Relaxed surfaces of Os2CoAs6 (P-1)

Miller indices refer to the conventional cell with roughly a = 6.1 Å, b = 6.1 Å, c = 9.2 Å, alpha = 90.0°, beta = 120.0°, gamma = 90.0°. A slab's termination, or an adsorbate's site, needn't be the most stable one. Unless it was free, the lattice is the bulk crystal's, which may come from another functional.

A (001) slab (24 As, 4 Co and 8 Os atoms), relaxed in r2SCAN:
36
Lattice="6.1098 0 0 0.01 6.1293 0 0 0 28.7295" pbc="T T F"
As 3.983 0.67 7.323
As 5.335 3.645 7.46
Co 6.058 1.501 7.946
Os 3.181 4.594 7.864
As 2.227 2.34 8.033
As 0.883 5.47 8.078
As 5.287 2.255 9.954
As 3.891 5.336 9.979
Os 3.041 3.026 10.402
Os 0.028 6.121 10.389
As 2.234 0.801 10.851
As 0.807 3.862 10.862
As 5.345 0.763 12.615
As 3.908 3.853 12.562
Co 6.117 4.697 12.903
Os 3.083 1.593 13.09
As 2.206 5.415 13.443
As 0.796 2.48 13.584
As 5.344 5.185 15.146
As 3.934 2.25 15.287
Os 3.056 6.072 15.639
Co 0.023 2.968 15.827
As 0.785 0.772 16.115
As 2.232 3.812 16.167
As 3.896 0.735 17.879
As 5.333 3.802 17.868
Os 6.112 1.544 18.34
Os 3.099 4.639 18.327
As 2.248 2.329 18.75
As 0.852 5.409 18.775
As 5.256 2.195 20.652
As 3.913 5.325 20.696
Co 0.072 0.034 20.784
Os 2.959 3.071 20.865
As 0.804 4.02 21.27
As 2.147 0.865 21.407

A (110) slab (36 As, 6 Co and 12 Os atoms), relaxed in r2SCAN:
54
Lattice="8.6473 0 0 -3.2629 8.5816 0 0 0 26.222" pbc="T T F"
As 5.81 5.402 7.602
As 4.574 8.263 7.641
As 6.599 2.545 7.747
As 2.154 2.475 8.347
As 0.004 8.18 8.346
As 1.238 5.345 8.512
Os -0.066 1.606 9.03
Os -2.192 7.346 8.986
Os 4.376 1.686 9.106
Os -1.095 4.509 9.135
Co 3.276 4.276 9.229
Co 2.03 7.533 9.196
As 4.119 6.454 9.737
As 6.45 0.761 9.988
As 5.358 3.723 10.057
As 0.991 0.375 10.887
As -1.237 6.138 10.94
As -0.1 3.181 10.967
As 3.306 1.273 11.248
As 2.215 4.048 11.234
As 1.085 6.992 11.204
As 4.288 6.53 12.302
As 6.48 0.839 12.419
As 5.536 3.728 12.535
Os 2.108 5.703 13.032
Os 0 0 13.111
Os 4.324 0 13.111
Co -1 2.689 13.136
Co 6.384 5.892 13.086
Os 3.276 2.879 13.19
As -0.152 4.854 13.687
As -1.095 7.742 13.803
As 1.097 2.051 13.92
As 4.299 1.59 15.018
As 3.17 4.534 14.988
As 2.079 7.308 14.974
As 6.621 2.443 15.282
As 5.485 5.4 15.255
As 4.394 8.206 15.335
As 0.026 4.858 16.165
As -1.066 7.821 16.234
As 1.265 2.128 16.485
Co 3.354 1.048 17.026
Co 2.109 4.305 16.993
Os 6.479 4.073 17.087
Os 1.009 6.895 17.116
Os 7.577 1.236 17.236
Os 5.45 6.976 17.192
As 4.146 3.237 17.71
As 5.38 0.402 17.876
As 3.231 6.107 17.875
As -1.215 6.036 18.475
As 0.81 0.319 18.581
As -0.426 3.18 18.62

A (10-2) slab (36 As, 6 Co and 12 Os atoms), relaxed in r2SCAN with the first 20 atoms held:
54
Lattice="6.1098 0 0 -0.0297 11.0426 0 0 0 27.4369" pbc="T T F"
As 2.173 5.082 11.422
As 5.283 9.816 11.602
Os 3.03 8.915 11.847
As 0.778 8.015 12.093
As 3.917 1.706 12.272
Co 0.004 0.815 12.396
As 2.17 11.04 12.782
As 5.316 4.654 13.077
Os 3.065 3.736 13.337
As 0.767 2.755 13.625
As 3.85 7.679 13.808
Os 6.09 6.788 14.053
As 2.22 5.897 14.299
As 5.304 10.821 14.481
Os 3.005 9.84 14.77
As 0.754 8.922 15.03
As 3.9 2.536 15.325
Co 6.096 1.718 15.711
As 2.183 0.828 15.835
As 5.293 5.562 16.014
As 5.285 3.128 7.261
Os 3.077 2.248 7.533
As 0.866 1.38 7.724
As 3.97 6.037 7.861
Co 6.071 5.033 8.26
As 2.233 4.308 8.35
As 5.291 8.891 8.852
As 0.818 7.049 9.108
Os 3.148 7.915 9.069
As 3.839 0.9 9.321
Os 6.106 0.004 9.572
As 2.213 10.088 9.72
As 5.31 4.004 10.151
Os 3.044 3.057 10.407
As 0.796 2.118 10.631
As 3.908 6.769 10.963
Co -0.011 5.946 11.287
Os 3.065 4.644 16.247
As 0.807 3.758 16.487
As 3.921 8.515 16.65
Co -0.008 7.611 16.792
As 2.188 6.792 17.153
As 5.313 0.473 17.651
Os 3.035 10.531 17.753
As 0.739 9.554 18.026
Os 0.083 2.626 18.437
As 3.877 3.522 18.409
As 2.211 1.632 18.619
As 5.33 6.54 18.87
Os 2.978 5.741 19.084
As 0.83 4.679 19.418
As 3.859 9.179 19.628
Co 6.054 8.466 19.882
As 2.107 7.626 20.334
